Relaxed structures from a DFT study of Ge(OMe)4 adsorbed on α-cristobalite SiO2(101) with 4.9 single silanols per nm²

They can include metastable forms and reference structures, such as a clean host or a free molecule. Learned potentials proposed many of the starting structures, and made any amorphous part.

A slab (C4GeH28O68Si32), relaxed in r2SCAN+rVV10 with the first 40 atoms held:
133
Lattice="12.8567 0 0 -2.0524 12.6918 0 0 0 29" pbc="T T F"
H 7.08 2.814 5
H 3.353 5.987 5
H -0.375 9.16 5
H 8.755 12.333 5
H 1.73 0.184 5.474
H 10.859 3.357 5.474
H 7.132 6.53 5.474
H 3.405 9.703 5.474
O 5.86 1.102 6.332
O 2.133 4.275 6.332
O 11.262 7.448 6.332
O 7.535 10.621 6.332
Si 6.589 2.542 6.355
Si 2.862 5.715 6.355
Si -0.866 8.888 6.355
Si 8.264 12.061 6.355
Si 2.254 0.294 6.843
O 9.267 0.518 6.773
Si 11.383 3.467 6.843
O 5.539 3.691 6.773
Si 7.656 6.64 6.843
O 1.812 6.864 6.773
Si 3.929 9.813 6.843
O 10.941 10.037 6.773
O 0 2.816 6.898
O 9.129 5.989 6.898
O 5.402 9.162 6.898
O 1.675 12.335 6.898
Si 5.232 0.017 7.345
O 2.383 1.84 7.29
Si 1.505 3.19 7.345
O 11.512 5.013 7.29
Si 10.634 6.363 7.345
O 7.785 8.186 7.29
Si 6.907 9.536 7.345
O 4.058 11.358 7.29
O 7.806 2.577 7.414
O 4.078 5.75 7.414
O 0.351 8.923 7.414
O 9.48 12.096 7.414
Si 9.102 1.721 7.842
Si 5.374 4.891 7.842
O 10.408 2.671 7.867
O 6.68 5.843 7.865
Si 1.653 8.065 7.851
O 2.953 9.022 7.863
Si 10.78 11.24 7.858
O -0.773 12.192 7.863
O 5.257 0.663 8.821
O 1.559 3.807 8.834
O 10.672 6.963 8.845
O 6.919 10.174 8.83
O 8.874 1.141 9.33
O 5.147 4.287 9.318
O 1.473 7.488 9.347
O 10.591 10.707 9.376
O 1.777 11.669 10.234
Si 4.608 0.396 10.268
O 0.128 2.148 10.274
Si 0.925 3.56 10.292
O 9.229 5.347 10.344
Si 10.059 6.734 10.317
O 5.542 8.489 10.284
Si 6.291 9.919 10.294
O 3.586 1.591 10.633
O -0.086 4.775 10.615
O 9.064 7.964 10.642
O 5.264 11.107 10.67
Si 9.404 1.337 10.84
Si 5.698 4.482 10.822
Si 1.99 7.69 10.87
Si 11.09 10.898 10.909
O 10.866 0.675 11.006
O 7.157 3.803 10.964
O 3.459 7.056 11.072
O -0.296 10.272 11.11
O 5.858 6.043 11.19
O 2.098 9.257 11.248
O 9.551 2.888 11.259
O 5.779 0.4 11.379
Si 12.376 1.128 11.372
O 2.076 3.553 11.427
Si 8.662 4.238 11.372
O 11.227 6.73 11.434
Si 5.004 7.406 11.37
O 7.483 9.949 11.391
Si 1.255 10.626 11.364
O -1.67 12.451 11.354
O 8.388 0.566 11.833
Si 3.42 2.72 11.788
O 4.672 3.743 11.825
Si -0.286 5.887 11.78
O 0.95 6.926 11.836
Si 8.799 9.091 11.766
Si 5.054 12.265 11.782
O 10.054 10.106 11.873
O 12.464 1.9 12.799
O 1.436 11.303 12.836
O 8.746 4.865 12.868
O 5.162 7.979 12.876
H -0.29 4.194 13.19
O -0.447 5.146 13.212
H 6.059 8.14 13.192
O 8.455 8.392 13.2
H 2.322 11.278 13.217
H 8.208 12.047 13.249
H 2.996 1.148 13.307
O 3.344 2.043 13.257
O 4.789 11.652 13.256
H 8.839 7.525 13.369
H 11.816 1.713 13.503
H 8.553 4.204 13.557
H 6.186 3.288 13.887
H 5.471 11.846 13.926
H 6.285 1.525 13.977
O 8.058 2.588 14.34
H 7.8 10.703 14.338
C 8.034 11.765 14.289
C 6.621 2.456 14.437
H 10.782 4.032 14.841
O 6.889 12.467 14.824
O 10.747 1.938 14.945
H 8.927 11.964 14.883
Ge 9.072 1.48 15.24
H 6.3 2.497 15.479
C 11.157 3.222 15.468
H 12.245 3.237 15.458
H 10.806 3.349 16.494
O 8.601 1.677 16.913
H 6.906 12.418 17.585
C 9.141 0.765 17.872
H 10.217 0.917 18.002
H 8.641 0.965 18.819

A slab (C4GeH28O68Si32), relaxed in r2SCAN+rVV10 with the first 40 atoms held:
133
Lattice="12.8567 0 0 -2.0524 12.6918 0 0 0 29" pbc="T T F"
H 7.08 2.814 5
H 3.353 5.987 5
H -0.375 9.16 5
H 8.755 12.333 5
H 1.73 0.184 5.474
H 10.859 3.357 5.474
H 7.132 6.53 5.474
H 3.405 9.703 5.474
O 5.86 1.102 6.332
O 2.133 4.275 6.332
O 11.262 7.448 6.332
O 7.535 10.621 6.332
Si 6.589 2.542 6.355
Si 2.862 5.715 6.355
Si -0.866 8.888 6.355
Si 8.264 12.061 6.355
Si 2.254 0.294 6.843
O 9.267 0.518 6.773
Si 11.383 3.467 6.843
O 5.539 3.691 6.773
Si 7.656 6.64 6.843
O 1.812 6.864 6.773
Si 3.929 9.813 6.843
O 10.941 10.037 6.773
O 0 2.816 6.898
O 9.129 5.989 6.898
O 5.402 9.162 6.898
O 1.675 12.335 6.898
Si 5.232 0.017 7.345
O 2.383 1.84 7.29
Si 1.505 3.19 7.345
O 11.512 5.013 7.29
Si 10.634 6.363 7.345
O 7.785 8.186 7.29
Si 6.907 9.536 7.345
O 4.058 11.358 7.29
O 7.806 2.577 7.414
O 4.078 5.75 7.414
O 0.351 8.923 7.414
O 9.48 12.096 7.414
Si 1.647 8.067 7.842
Si 10.776 11.237 7.843
Si 9.107 1.718 7.852
O 10.408 2.675 7.863
Si 5.378 4.894 7.858
O 6.682 5.846 7.864
O 2.954 9.017 7.867
O -0.774 12.189 7.864
O 5.274 0.623 8.841
O 1.516 3.825 8.832
O 10.658 7.008 8.821
O 6.962 10.154 8.833
O 8.925 1.141 9.348
O 1.418 7.488 9.331
O 10.55 10.633 9.319
O 5.189 4.361 9.376
O 9.239 5.316 10.234
Si 4.656 0.388 10.311
O 0.137 2.143 10.289
Si 0.89 3.571 10.296
Si 10.011 6.738 10.268
O 5.532 8.488 10.266
Si 6.327 9.901 10.29
O 1.772 11.694 10.32
O 3.66 1.617 10.64
O 8.986 7.929 10.635
O 5.312 11.112 10.616
O -0.135 4.761 10.672
Si 1.947 7.688 10.841
Si 11.099 10.827 10.824
Si 9.439 1.338 10.873
Si 5.686 4.551 10.909
O 3.409 7.023 11.006
O -0.297 10.152 10.967
O 10.909 0.706 11.074
O 7.158 3.928 11.11
O -1.601 12.388 11.195
O 9.547 2.904 11.255
O 2.096 9.24 11.256
O 5.82 0.377 11.431
Si 12.453 1.058 11.373
O 2.081 3.6 11.393
Si 8.71 4.277 11.366
O 5.781 6.104 11.355
O 11.184 6.747 11.377
Si 4.92 7.474 11.367
O 7.478 9.892 11.426
Si 1.21 10.592 11.36
O 8.399 0.57 11.837
Si 3.398 2.742 11.767
Si -0.346 5.919 11.784
O 0.929 6.921 11.836
Si 8.822 9.061 11.787
O 10.074 10.083 11.824
Si 5.109 12.224 11.781
O 4.652 3.757 11.872
O 8.891 4.959 12.836
O 5.009 8.254 12.79
O 1.306 11.237 12.849
O -0.25 1.63 12.88
H 0.644 1.811 13.192
O 3.057 2.039 13.199
H 9.777 4.934 13.218
H 5.068 10.523 13.177
O 4.946 11.48 13.212
O -0.61 5.301 13.255
H 2.794 5.728 13.311
H 8.405 7.488 13.308
O 8.75 8.386 13.258
H 3.429 1.164 13.355
H 4.353 8.074 13.489
H 1.142 10.572 13.542
H -1.103 8.147 13.563
H 0.038 5.544 13.943
H -1.233 9.819 14.129
C 2.573 5.435 14.339
C -0.798 8.844 14.343
O 0.638 9 14.344
H 2.288 4.385 14.358
O 1.443 6.176 14.851
O 3.302 8.299 14.922
H 3.452 5.581 14.968
H 3.384 10.387 15.1
Ge 1.629 7.868 15.261
H -1.163 8.494 15.312
H 4.89 9.498 15.399
C 3.812 9.49 15.554
H 3.612 9.472 16.627
H 0.522 9.971 16.743
O 1.208 7.991 16.95
C 0.741 9.221 17.507
H -0.171 9.017 18.069
H 1.496 9.62 18.188

A slab (C4GeH28O68Si32), relaxed in r2SCAN+rVV10 with the first 40 atoms held:
133
Lattice="12.8567 0 0 -2.0524 12.6918 0 0 0 29" pbc="T T F"
H 7.08 2.814 5
H 3.353 5.987 5
H -0.375 9.16 5
H 8.755 12.333 5
H 1.73 0.184 5.474
H 10.859 3.357 5.474
H 7.132 6.53 5.474
H 3.405 9.703 5.474
O 5.86 1.102 6.332
O 2.133 4.275 6.332
O 11.262 7.448 6.332
O 7.535 10.621 6.332
Si 6.589 2.542 6.355
Si 2.862 5.715 6.355
Si -0.866 8.888 6.355
Si 8.264 12.061 6.355
Si 2.254 0.294 6.843
O 9.267 0.518 6.773
Si 11.383 3.467 6.843
O 5.539 3.691 6.773
Si 7.656 6.64 6.843
O 1.812 6.864 6.773
Si 3.929 9.813 6.843
O 10.941 10.037 6.773
O 0 2.816 6.898
O 9.129 5.989 6.898
O 5.402 9.162 6.898
O 1.675 12.335 6.898
Si 5.232 0.017 7.345
O 2.383 1.84 7.29
Si 1.505 3.19 7.345
O 11.512 5.013 7.29
Si 10.634 6.363 7.345
O 7.785 8.186 7.29
Si 6.907 9.536 7.345
O 4.058 11.358 7.29
O 7.806 2.577 7.414
O 4.078 5.75 7.414
O 0.351 8.923 7.414
O 9.48 12.096 7.414
Si 5.375 4.89 7.85
Si 1.651 8.066 7.847
Si 10.778 11.239 7.848
Si 9.107 1.719 7.852
O 10.408 2.677 7.862
O 6.678 5.845 7.865
O 2.952 9.021 7.865
O -0.773 12.191 7.864
O 5.269 0.652 8.827
O 1.549 3.842 8.819
O 10.649 6.995 8.832
O 6.903 10.167 8.831
O 8.94 1.139 9.349
O 5.167 4.292 9.336
O 1.457 7.48 9.34
O 10.568 10.67 9.344
O 0.14 2.144 10.218
Si 4.637 0.418 10.287
Si 0.893 3.575 10.26
O 9.199 5.36 10.279
Si 9.998 6.766 10.29
O 5.475 8.54 10.318
Si 6.282 9.946 10.304
O 1.788 11.701 10.285
O 3.615 1.626 10.617
O -0.146 4.761 10.605
O 9.007 7.986 10.646
O 5.277 11.158 10.667
Si 9.445 1.369 10.873
Si 5.684 4.502 10.856
Si 1.958 7.681 10.863
Si -1.75 10.86 10.857
O -0.284 10.203 11.014
O 10.919 0.751 11.105
O 7.144 3.852 11.054
O 3.421 7.042 11.095
O 9.564 2.939 11.227
O 5.825 6.071 11.198
O 2.092 9.242 11.253
O -1.606 12.422 11.251
O 5.797 0.444 11.408
Si 12.467 1.109 11.355
O 2.05 3.609 11.393
Si 8.668 4.277 11.368
O 11.176 6.748 11.404
Si 4.969 7.425 11.381
O 7.479 9.962 11.387
Si 1.243 10.617 11.352
Si -0.356 5.891 11.745
O 8.407 0.609 11.844
Si 3.374 2.752 11.754
O 4.636 3.759 11.846
O 0.906 6.906 11.822
Si 8.801 9.123 11.79
Si 5.085 12.306 11.803
O 10.09 10.098 11.852
O -0.17 1.807 12.815
O 1.429 11.286 12.822
O 8.747 4.892 12.866
O 5.259 7.923 12.894
H 0.736 1.779 13.152
O 3.024 2.042 13.18
H -0.441 4.235 13.247
O -0.596 5.186 13.193
H 9.606 5.169 13.199
O 8.638 8.478 13.266
O 4.941 11.682 13.287
H 3.449 1.197 13.364
H 7.806 8.023 13.43
H 4.641 8.507 13.37
H 1.303 10.628 13.537
H 4.155 11.165 13.497
H -0.759 8.814 13.649
H 2.207 6.151 13.762
H 3.921 6.152 14.257
O 1.147 9.069 14.352
C -0.177 8.522 14.523
C 2.894 5.998 14.596
H -0.143 7.433 14.581
O 3.816 9.362 14.714
H 2.787 4.977 14.961
H 5.73 10.029 15.007
H -0.645 8.929 15.422
Ge 2.409 8.584 15.473
C 4.967 9.508 15.581
O 2.583 6.865 15.703
H 5.342 8.529 15.889
H 4.704 10.101 16.459
O 2.105 9.271 17.047
H 1.922 7.555 18.233
C 2.421 8.525 18.226
H 3.499 8.366 18.322
H 2.075 9.118 19.072

A slab (C4GeH28O68Si32), relaxed in r2SCAN+rVV10 with the first 40 atoms held:
133
Lattice="12.8567 0 0 -2.0524 12.6918 0 0 0 29" pbc="T T F"
H 7.08 2.814 5
H 3.353 5.987 5
H -0.375 9.16 5
H 8.755 12.333 5
H 1.73 0.184 5.474
H 10.859 3.357 5.474
H 7.132 6.53 5.474
H 3.405 9.703 5.474
O 5.86 1.102 6.332
O 2.133 4.275 6.332
O 11.262 7.448 6.332
O 7.535 10.621 6.332
Si 6.589 2.542 6.355
Si 2.862 5.715 6.355
Si -0.866 8.888 6.355
Si 8.264 12.061 6.355
Si 2.254 0.294 6.843
O 9.267 0.518 6.773
Si 11.383 3.467 6.843
O 5.539 3.691 6.773
Si 7.656 6.64 6.843
O 1.812 6.864 6.773
Si 3.929 9.813 6.843
O 10.941 10.037 6.773
O 0 2.816 6.898
O 9.129 5.989 6.898
O 5.402 9.162 6.898
O 1.675 12.335 6.898
Si 5.232 0.017 7.345
O 2.383 1.84 7.29
Si 1.505 3.19 7.345
O 11.512 5.013 7.29
Si 10.634 6.363 7.345
O 7.785 8.186 7.29
Si 6.907 9.536 7.345
O 4.058 11.358 7.29
O 7.806 2.577 7.414
O 4.078 5.75 7.414
O 0.351 8.923 7.414
O 9.48 12.096 7.414
Si 9.105 1.72 7.856
O 10.409 2.673 7.864
Si 5.376 4.892 7.856
O 6.68 5.846 7.864
Si 1.651 8.065 7.853
O 2.953 9.021 7.863
Si 10.779 11.238 7.853
O -0.775 12.193 7.864
O 5.248 0.661 8.822
O 1.521 3.826 8.825
O 10.655 7.004 8.824
O 6.932 10.172 8.824
O 8.914 1.166 9.364
O 5.167 4.332 9.358
O 1.465 7.497 9.354
O 10.584 10.668 9.353
O 0.053 2.171 10.248
O 9.199 5.322 10.216
O 5.473 8.498 10.235
O 1.721 11.686 10.221
Si 4.564 0.407 10.255
Si 0.841 3.588 10.263
Si 9.975 6.746 10.26
Si 6.254 9.918 10.26
O 3.55 1.616 10.593
O -0.17 4.802 10.59
O 8.952 7.951 10.594
O 5.232 11.126 10.583
Si 9.366 1.364 10.909
Si 5.641 4.524 10.897
Si 1.924 7.711 10.894
Si 11.044 10.874 10.893
O 7.118 3.921 11.107
O -0.338 10.274 11.146
O 10.84 0.764 11.167
O 3.395 7.11 11.158
O 9.476 2.924 11.319
O 5.755 6.085 11.299
O 2.037 9.278 11.272
O -1.704 12.439 11.275
O 5.726 0.409 11.381
Si 12.39 1.135 11.391
O 2.001 3.609 11.391
Si 8.655 4.314 11.376
O 11.13 6.773 11.393
Si 4.945 7.477 11.388
O 7.408 9.942 11.392
Si 1.208 10.657 11.373
Si 3.316 2.735 11.744
Si -0.399 5.919 11.744
Si 8.728 9.072 11.745
Si 4.997 12.24 11.736
O 8.311 0.556 11.836
O 4.593 3.722 11.836
O 0.865 6.925 11.83
O 9.995 10.074 11.83
O 8.858 5.074 12.802
O 5.184 8.189 12.838
O 1.441 11.365 12.825
O -0.227 1.824 12.851
O 4.651 11.498 13.146
H 0.684 1.79 13.177
O 2.95 2.001 13.152
H 9.723 4.996 13.223
O -0.722 5.191 13.163
H 6.093 8.149 13.169
O 8.379 8.351 13.161
H 2.34 11.303 13.175
H 3.306 1.118 13.302
H -0.351 4.314 13.307
H 8.724 7.464 13.316
H 4.982 10.601 13.267
H 5.878 1.746 13.445
H 9.851 2.607 14.136
H 6.703 6.048 14.268
C 6.292 1.92 14.438
O 6.898 3.213 14.405
H 7.022 1.135 14.657
H 10.71 3.89 15.037
C 10.252 2.898 15.113
H 5.487 1.876 15.177
C 6.956 6.239 15.316
H 11.022 2.179 15.393
H 7.248 7.283 15.438
O 8.067 5.438 15.723
Ge 7.741 3.718 15.857
H 6.07 6.05 15.93
O 9.252 2.873 16.128
O 6.701 3.337 17.215
C 7.22 3.551 18.528
H 8.092 2.92 18.718
H 7.497 4.598 18.684
H 6.431 3.288 19.232

The free adsorbate (C4GeH12O4), relaxed in r2SCAN+rVV10:
21
C4GeH12O4
Ge 0.001 0.001 0.001
C 0.615 -2.179 -1.517
O -0.045 -1.718 -0.337
H 0.455 -3.256 -1.573
H 0.199 -1.714 -2.416
H 1.688 -1.978 -1.477
C -0.245 -0.571 2.656
O -0.723 0.237 1.579
H -0.43 -1.631 2.47
H 0.826 -0.421 2.824
H -0.787 -0.265 3.551
C -2.327 0.849 -1.138
O -0.905 0.98 -1.136
H -2.708 1.505 -1.92
H -2.755 1.149 -0.179
H -2.635 -0.177 -1.359
C 1.957 1.901 -0.001
O 1.676 0.504 -0.103
H 1.494 2.46 -0.818
H 1.61 2.312 0.952
H 3.039 2.015 -0.058
